Relaxed structures from a DFT study of interstitial O at the 90° Shockley partial in Si (Fd-3m)

They can include metastable forms and reference structures, such as a clean host or a free molecule. Learned potentials proposed many of the starting structures, and made any amorphous part.

The defect in the dipole's cell (OSi576), relaxed in r2SCAN:
577
Lattice="18.8602 -18.9094 0.0129 21.0645 18.9094 -0.0214 0 0 15.3992" pbc="T T T"
Si 19.653 -16.151 0.021
Si 21.839 -15.349 0.02
Si 15.092 -12.991 0.02
Si 21.746 -12.991 0.015
Si 17.309 -12.197 0.02
Si 23.929 -12.161 0.013
Si 10.554 -9.865 0.016
Si 17.271 -9.833 0.014
Si 23.903 -9.82 0.009
Si 19.495 -9.05 0.013
Si 19.52 -6.691 0.012
Si 26.128 -6.699 0.001
Si 8.259 -5.887 0.009
Si 15.068 -5.896 0.006
Si 21.747 -5.903 0.009
Si 28.34 -5.927 0.022
Si 28.381 -3.582 0.028
Si 15.16 -3.531 0.006
Si 21.846 -3.545 0.009
Si 3.681 -2.761 0.02
Si 17.432 -2.758 0.007
Si 24.08 -2.756 0.001
Si 17.721 -0.409 0.017
Si 1.088 0.395 0.031
Si 19.955 0.394 0.001
Si 20.219 2.745 0.02
Si 34.084 2.711 0.046
Si 7.342 2.79 0.001
Si 13.737 2.896 0.018
Si 29.347 3.432 0.02
Si 22.456 3.541 0.032
Si 15.944 3.608 0.009
Si 36.276 3.555 0.023
Si 29.373 5.826 0.017
Si 16.011 5.944 0.01
Si 22.611 5.899 0.005
Si 31.621 6.645 -0.002
Si 18.222 6.712 0.004
Si 24.861 6.676 0.005
Si 24.891 9.042 0.004
Si 11.643 9.066 -0.009
Si 18.246 9.059 0.006
Si 13.848 9.832 0.025
Si 20.455 9.848 -0.001
Si 27.129 9.821 0.012
Si 20.421 12.204 -0.003
Si 27.103 12.198 0
Si 16.021 12.943 -0.01
Si 22.631 12.992 -0.005
Si 22.538 15.351 -0.007
Si 18.108 16.132 -0.009
Si 3.352 -0.401 0.081
Si 7.63 0.426 0.071
Si 13.825 12.165 0.057
Si 30.596 -2.848 0.156
Si 13.342 0.614 0.264
Si 31.142 -0.604 0.659
Si 11.13 0.617 1.255
Si 33.345 -0.602 1.663
Si 11.715 -3.426 1.806
Si 10.574 2.869 1.759
Si 18.437 -12.987 1.941
Si 25.029 -12.959 1.923
Si 13.907 -12.254 1.938
Si 20.641 -12.196 1.938
Si 13.898 -9.862 1.93
Si 20.604 -9.84 1.934
Si 27.19 -9.818 1.907
Si 16.137 -9.062 1.94
Si 29.406 -9.091 1.926
Si 9.433 -9.044 1.942
Si 22.811 -9.041 1.935
Si 29.4 -6.771 1.933
Si 16.167 -6.686 1.941
Si 22.836 -6.691 1.933
Si 9.435 -6.64 1.93
Si 18.413 -5.907 1.938
Si 25.051 -5.908 1.926
Si 11.685 -5.825 1.869
Si 25.138 -3.556 1.927
Si 4.834 -3.539 1.948
Si 18.513 -3.544 1.941
Si 33.748 -2.893 1.929
Si 20.764 -2.753 1.931
Si 14.05 -2.702 1.91
Si 21.035 -0.401 1.914
Si 27.607 -0.425 1.875
Si 23.307 0.388 1.862
Si 37.718 0.401 1.917
Si 23.616 2.737 1.916
Si 4.085 2.759 1.934
Si 16.947 2.757 1.944
Si 32.744 3.385 1.928
Si 19.169 3.548 1.946
Si 25.919 3.485 1.902
Si 6.233 3.608 1.905
Si 12.705 3.733 1.921
Si 32.73 5.8 1.92
Si 19.292 5.903 1.931
Si 25.991 5.862 1.917
Si 12.733 6.041 1.931
Si 14.947 6.744 1.935
Si 21.519 6.697 1.93
Si 8.345 6.769 1.862
Si 28.269 9.024 1.936
Si 14.951 9.072 1.946
Si 21.553 9.056 1.928
Si 23.78 9.843 1.927
Si 17.151 9.85 1.93
Si 17.116 12.193 1.929
Si 23.755 12.208 1.924
Si 19.309 12.988 1.924
Si 25.979 13.003 1.925
Si 19.213 15.338 1.917
Si 21.399 16.14 1.917
Si 21.088 18.499 1.928
Si 16.357 -16.145 1.956
Si 18.55 -15.343 1.952
Si 31.592 -6.005 2.021
Si 27.355 -2.783 1.956
Si 7.057 -2.709 1.956
Si 14.519 -0.373 2.011
Si 4.483 0.411 2.001
Si 16.734 0.402 1.964
Si 30.383 2.647 2.019
Si 28.255 6.624 1.955
Si 31.573 -3.68 2.09
Si 6.795 -0.342 2.107
Si 29.806 0.341 2.317
Si 11.226 -0.343 3.461
Si 34.256 0.338 3.68
Si 9.468 3.685 3.695
Si 26.093 -9.067 3.839
Si 12.779 -9.033 3.846
Si 12.792 -6.633 3.824
Si 24.072 -2.759 3.847
Si 10.654 -2.65 3.753
Si 24.289 -0.405 3.821
Si 36.57 -0.416 3.786
Si 1.11 0.402 3.847
Si 26.509 0.37 3.771
Si 33.994 2.705 3.828
Si 13.672 2.784 3.829
Si 22.523 3.537 3.845
Si 36.222 3.532 3.836
Si 22.629 5.901 3.847
Si 9.452 6.009 3.764
Si 24.878 6.677 3.842
Si 24.911 9.054 3.845
Si 20.413 12.194 3.849
Si 27.146 12.247 3.846
Si 22.621 12.983 3.847
Si 22.521 15.339 3.842
Si 18.108 16.146 3.839
Si 19.67 -16.147 3.872
Si 21.85 -15.341 3.872
Si 15.074 -13.011 3.858
Si 21.744 -12.991 3.863
Si 17.297 -12.213 3.861
Si 23.934 -12.192 3.858
Si 10.551 -9.873 3.862
Si 17.268 -9.848 3.859
Si 23.895 -9.85 3.856
Si 19.492 -9.06 3.858
Si 19.522 -6.7 3.857
Si 26.094 -6.74 3.85
Si 28.308 -6.035 3.854
Si 15.053 -5.87 3.864
Si 21.746 -5.905 3.856
Si 8.321 -5.807 3.864
Si 28.329 -3.728 3.863
Si 34.816 -3.608 3.881
Si 15.123 -3.493 3.87
Si 21.846 -3.55 3.851
Si 8.308 -3.392 3.854
Si 3.657 -2.771 3.865
Si 17.416 -2.743 3.866
Si 3.34 -0.41 3.871
Si 17.714 -0.393 3.922
Si 13.42 0.426 3.901
Si 19.985 0.396 3.872
Si 20.266 2.747 3.855
Si 26.984 2.698 3.872
Si 7.297 2.892 3.857
Si 15.884 3.558 3.859
Si 29.36 5.818 3.912
Si 15.988 5.91 3.86
Si 31.614 6.631 3.853
Si 18.204 6.692 3.854
Si 11.642 6.778 3.852
Si 18.234 9.042 3.852
Si 11.638 9.098 3.859
Si 13.855 9.823 3.879
Si 20.444 9.838 3.853
Si 27.151 9.854 3.853
Si 13.839 12.146 3.911
Si 16.018 12.96 3.863
Si 30.462 -2.864 4.027
Si 29.327 3.42 3.973
Si 7.703 0.601 4.124
Si 29.904 -0.612 4.53
Si 9.905 0.608 5.125
Si 27.688 -0.613 5.521
Si 10.441 2.852 5.629
Si 11.705 -3.436 5.738
Si 33.414 -0.428 5.715
Si 37.703 0.394 5.705
Si 8.36 6.75 5.714
Si 21.108 18.508 5.743
Si 16.324 -16.154 5.779
Si 18.527 -15.356 5.788
Si 18.425 -12.997 5.788
Si 25.028 -12.944 5.796
Si 13.95 -12.206 5.782
Si 20.631 -12.207 5.788
Si 20.593 -9.851 5.785
Si 13.92 -9.831 5.769
Si 27.197 -9.826 5.76
Si 9.432 -9.051 5.788
Si 22.8 -9.059 5.779
Si 29.4 -9.059 5.795
Si 16.155 -9.047 5.781
Si 16.181 -6.681 5.777
Si 22.818 -6.713 5.781
Si 29.396 -6.737 5.803
Si 9.433 -6.649 5.785
Si 31.6 -5.993 5.846
Si 18.425 -5.906 5.78
Si 25.028 -5.942 5.775
Si 11.679 -5.833 5.762
Si 4.819 -3.556 5.78
Si 25.086 -3.607 5.778
Si 18.527 -3.547 5.778
Si 27.295 -2.895 5.769
Si 20.777 -2.752 5.778
Si 33.702 -2.79 5.785
Si 7.027 -2.712 5.771
Si 14.011 -2.696 5.817
Si 21.055 -0.402 5.788
Si 4.321 0.405 5.822
Si 16.574 0.408 5.842
Si 23.295 0.401 5.769
Si 4.09 2.77 5.784
Si 16.939 2.751 5.78
Si 23.597 2.75 5.783
Si 19.172 3.54 5.769
Si 25.879 3.523 5.784
Si 32.868 3.508 5.786
Si 6.243 3.63 5.802
Si 12.651 3.588 5.756
Si 12.701 5.933 5.763
Si 19.292 5.899 5.776
Si 25.975 5.889 5.78
Si 32.793 5.881 5.773
Si 14.912 6.701 5.785
Si 21.522 6.686 5.773
Si 28.232 6.661 5.807
Si 14.934 9.041 5.801
Si 21.555 9.047 5.773
Si 28.26 9.046 5.786
Si 17.142 9.821 5.778
Si 23.781 9.83 5.771
Si 17.119 12.162 5.774
Si 23.751 12.195 5.768
Si 19.305 12.988 5.772
Si 25.972 12.988 5.77
Si 19.216 15.344 5.766
Si 21.405 16.144 5.767
Si 31.574 -3.67 5.902
Si 6.528 -0.377 5.883
Si 14.254 -0.334 5.945
Si 30.639 2.681 5.887
Si 31.228 0.373 6.178
Si 9.813 -0.374 7.309
Si 26.764 0.328 7.538
Si 10.406 -2.683 7.596
Si 24.439 -0.414 7.638
Si 34.523 0.369 7.602
Si 9.464 3.678 7.588
Si 9.443 6.001 7.642
Si 19.653 -16.151 7.716
Si 21.839 -15.348 7.718
Si 15.089 -12.992 7.71
Si 21.746 -12.991 7.713
Si 17.307 -12.198 7.714
Si 23.929 -12.161 7.712
Si 10.554 -9.865 7.715
Si 17.27 -9.834 7.711
Si 23.902 -9.82 7.707
Si 12.79 -9.052 7.696
Si 19.494 -9.051 7.71
Si 26.109 -9.037 7.685
Si 12.814 -6.667 7.673
Si 19.52 -6.691 7.71
Si 26.128 -6.699 7.699
Si 8.259 -5.887 7.709
Si 15.068 -5.897 7.704
Si 21.747 -5.903 7.707
Si 28.338 -5.927 7.724
Si 28.379 -3.581 7.734
Si 34.806 -3.627 7.687
Si 8.184 -3.513 7.698
Si 15.161 -3.531 7.702
Si 21.847 -3.544 7.708
Si 3.681 -2.761 7.72
Si 17.432 -2.758 7.701
Si 24.082 -2.756 7.7
Si 17.721 -0.408 7.708
Si 36.731 -0.413 7.663
Si 1.088 0.395 7.729
Si 19.955 0.395 7.686
Si 20.231 2.746 7.697
Si 27.026 2.686 7.677
Si 34.068 2.71 7.691
Si 7.343 2.79 7.703
Si 13.737 2.896 7.715
Si 22.474 3.54 7.691
Si 15.944 3.608 7.705
Si 36.263 3.555 7.693
Si 29.372 5.83 7.718
Si 16.012 5.943 7.709
Si 22.615 5.899 7.704
Si 31.621 6.644 7.697
Si 11.646 6.745 7.683
Si 18.222 6.712 7.702
Si 24.865 6.674 7.708
Si 24.893 9.041 7.702
Si 11.643 9.067 7.691
Si 18.246 9.058 7.704
Si 13.847 9.833 7.726
Si 20.455 9.848 7.698
Si 27.13 9.822 7.714
Si 20.422 12.204 7.696
Si 27.104 12.199 7.701
Si 16.019 12.947 7.69
Si 22.631 12.992 7.694
Si 22.538 15.351 7.692
Si 18.106 16.133 7.69
Si 3.352 -0.401 7.781
Si 7.63 0.426 7.771
Si 29.35 3.437 7.755
Si 13.824 12.166 7.76
Si 30.591 -2.843 7.861
Si 13.342 0.614 7.962
Si 31.12 -0.595 8.371
Si 11.13 0.617 8.955
Si 33.334 -0.593 9.364
Si 11.716 -3.425 9.505
Si 10.576 2.869 9.46
Si 16.346 -16.145 9.638
Si 18.543 -15.344 9.642
Si 18.434 -12.988 9.637
Si 25.028 -12.959 9.623
Si 13.92 -12.247 9.635
Si 20.639 -12.197 9.636
Si 13.904 -9.856 9.628
Si 20.603 -9.841 9.632
Si 27.189 -9.817 9.607
Si 16.141 -9.06 9.638
Si 29.406 -9.09 9.627
Si 9.435 -9.045 9.642
Si 22.81 -9.042 9.633
Si 29.4 -6.77 9.634
Si 16.166 -6.685 9.639
Si 22.834 -6.692 9.631
Si 9.435 -6.64 9.629
Si 18.411 -5.909 9.636
Si 25.051 -5.91 9.624
Si 11.687 -5.824 9.568
Si 25.137 -3.558 9.627
Si 4.834 -3.539 9.648
Si 18.506 -3.546 9.637
Si 33.744 -2.885 9.629
Si 20.754 -2.759 9.626
Si 14.052 -2.701 9.607
Si 21.014 -0.406 9.605
Si 27.595 -0.41 9.592
Si 23.278 0.375 9.552
Si 37.717 0.402 9.613
Si 23.557 2.728 9.604
Si 4.082 2.759 9.634
Si 16.953 2.756 9.635
Si 32.821 3.395 9.604
Si 19.176 3.547 9.629
Si 25.833 3.484 9.58
Si 6.231 3.608 9.605
Si 12.708 3.732 9.621
Si 32.75 5.81 9.613
Si 19.291 5.902 9.628
Si 25.987 5.859 9.625
Si 12.734 6.04 9.631
Si 14.948 6.743 9.634
Si 21.516 6.696 9.626
Si 8.345 6.77 9.562
Si 28.269 9.019 9.638
Si 14.952 9.071 9.646
Si 21.553 9.056 9.626
Si 23.779 9.843 9.624
Si 17.152 9.85 9.629
Si 17.116 12.193 9.627
Si 23.755 12.208 9.623
Si 19.31 12.988 9.622
Si 25.979 13.004 9.626
Si 19.213 15.338 9.615
Si 21.399 16.141 9.615
Si 21.087 18.5 9.625
Si 31.591 -5.999 9.723
Si 27.356 -2.774 9.661
Si 7.057 -2.709 9.656
Si 14.521 -0.373 9.708
Si 4.482 0.412 9.7
Si 16.737 0.401 9.659
Si 30.514 2.66 9.688
Si 28.262 6.617 9.661
Si 31.569 -3.673 9.795
Si 6.794 -0.342 9.807
Si 29.799 0.376 10.034
Si 11.229 -0.343 11.161
Si 34.263 0.337 11.38
Si 9.468 3.685 11.395
Si 26.092 -9.066 11.539
Si 12.795 -9.017 11.546
Si 12.798 -6.623 11.524
Si 24.026 -2.82 11.547
Si 10.656 -2.65 11.453
Si 24.183 -0.487 11.517
Si 36.574 -0.417 11.484
Si 26.365 0.255 11.465
Si 1.108 0.403 11.546
Si 34.028 2.706 11.532
Si 13.679 2.784 11.527
Si 22.49 3.538 11.544
Si 36.242 3.534 11.536
Si 22.62 5.902 11.546
Si 9.452 6.01 11.464
Si 24.868 6.68 11.541
Si 24.908 9.056 11.544
Si 20.413 12.193 11.548
Si 27.146 12.246 11.546
Si 22.62 12.982 11.546
Si 22.52 15.339 11.54
Si 18.111 16.146 11.538
Si 19.66 -16.147 11.569
Si 21.842 -15.342 11.57
Si 15.08 -13.009 11.558
Si 21.741 -12.991 11.562
Si 17.3 -12.214 11.561
Si 23.932 -12.193 11.557
Si 10.572 -9.851 11.562
Si 17.266 -9.851 11.558
Si 23.894 -9.85 11.555
Si 19.488 -9.068 11.558
Si 19.51 -6.713 11.556
Si 26.094 -6.738 11.55
Si 28.308 -6.032 11.554
Si 15.058 -5.865 11.563
Si 21.73 -5.928 11.555
Si 8.322 -5.808 11.563
Si 28.331 -3.724 11.565
Si 21.809 -3.583 11.55
Si 34.818 -3.607 11.577
Si 15.123 -3.49 11.569
Si 8.309 -3.392 11.554
Si 3.656 -2.77 11.564
Si 17.414 -2.742 11.566
Si 3.339 -0.409 11.57
Si 17.709 -0.393 11.621
Si 13.424 0.426 11.6
Si 19.978 0.393 11.571
Si 26.62 2.573 11.59
Si 20.245 2.746 11.553
Si 7.297 2.892 11.556
Si 15.893 3.556 11.557
Si 15.989 5.908 11.559
Si 29.422 5.863 11.612
Si 18.204 6.689 11.552
Si 31.662 6.666 11.552
Si 11.643 6.777 11.552
Si 18.235 9.04 11.55
Si 11.638 9.097 11.559
Si 13.856 9.822 11.578
Si 20.444 9.837 11.551
Si 27.15 9.852 11.553
Si 13.84 12.145 11.61
Si 16.019 12.96 11.561
Si 30.46 -2.847 11.731
Si 29.679 3.499 11.695
Si 7.704 0.602 11.823
O 28.24 2.722 11.79
Si 29.887 -0.592 12.235
Si 9.906 0.608 12.824
Si 27.661 -0.606 13.207
Si 10.444 2.852 13.327
Si 11.706 -3.436 13.438
Si 33.425 -0.436 13.414
Si 37.705 0.394 13.405
Si 8.359 6.751 13.414
Si 21.109 18.508 13.443
Si 16.322 -16.155 13.491
Si 18.525 -15.357 13.494
Si 18.423 -12.998 13.491
Si 25.027 -12.944 13.496
Si 13.969 -12.192 13.486
Si 20.63 -12.208 13.489
Si 20.591 -9.853 13.486
Si 13.929 -9.82 13.471
Si 27.196 -9.826 13.459
Si 9.431 -9.054 13.487
Si 22.799 -9.061 13.48
Si 29.401 -9.06 13.494
Si 16.161 -9.042 13.482
Si 9.433 -6.651 13.485
Si 16.181 -6.677 13.479
Si 22.815 -6.716 13.482
Si 29.397 -6.738 13.501
Si 31.601 -5.993 13.542
Si 18.423 -5.907 13.481
Si 25.026 -5.947 13.477
Si 11.68 -5.834 13.463
Si 4.819 -3.556 13.48
Si 25.081 -3.613 13.479
Si 18.52 -3.549 13.481
Si 27.291 -2.891 13.467
Si 20.766 -2.76 13.481
Si 33.708 -2.796 13.485
Si 7.027 -2.712 13.47
Si 14.012 -2.696 13.518
Si 21.033 -0.41 13.495
Si 4.321 0.406 13.521
Si 16.577 0.407 13.546
Si 23.265 0.385 13.476
Si 23.505 2.741 13.506
Si 4.086 2.771 13.483
Si 16.94 2.75 13.485
Si 19.172 3.539 13.479
Si 25.744 3.527 13.524
Si 32.979 3.535 13.524
Si 6.24 3.63 13.5
Si 12.655 3.586 13.454
Si 12.702 5.932 13.462
Si 19.289 5.898 13.477
Si 25.962 5.886 13.473
Si 32.821 5.901 13.481
Si 28.235 6.646 13.503
Si 14.913 6.7 13.484
Si 21.518 6.687 13.474
Si 14.935 9.04 13.499
Si 21.553 9.047 13.473
Si 28.257 9.036 13.484
Si 17.143 9.819 13.476
Si 23.78 9.83 13.472
Si 17.12 12.161 13.472
Si 23.75 12.195 13.468
Si 19.306 12.987 13.471
Si 25.972 12.988 13.469
Si 19.217 15.344 13.466
Si 21.406 16.144 13.466
Si 31.578 -3.67 13.595
Si 6.528 -0.377 13.582
Si 14.256 -0.334 13.647
Si 30.796 2.71 13.642
Si 31.247 0.373 13.871
Si 9.812 -0.374 15.008
Si 26.758 0.33 15.229
Si 10.406 -2.683 15.296
Si 24.437 -0.414 15.337
Si 34.53 0.369 15.302
Si 27.017 2.689 15.339
Si 9.464 3.677 15.286
Si 9.443 6 15.34
Si 12.79 -9.051 15.397
Si 26.109 -9.038 15.386
Si 12.814 -6.667 15.375
Si 34.81 -3.632 15.387
Si 8.184 -3.513 15.398
Si 36.736 -0.414 15.364
Si 11.646 6.744 15.382
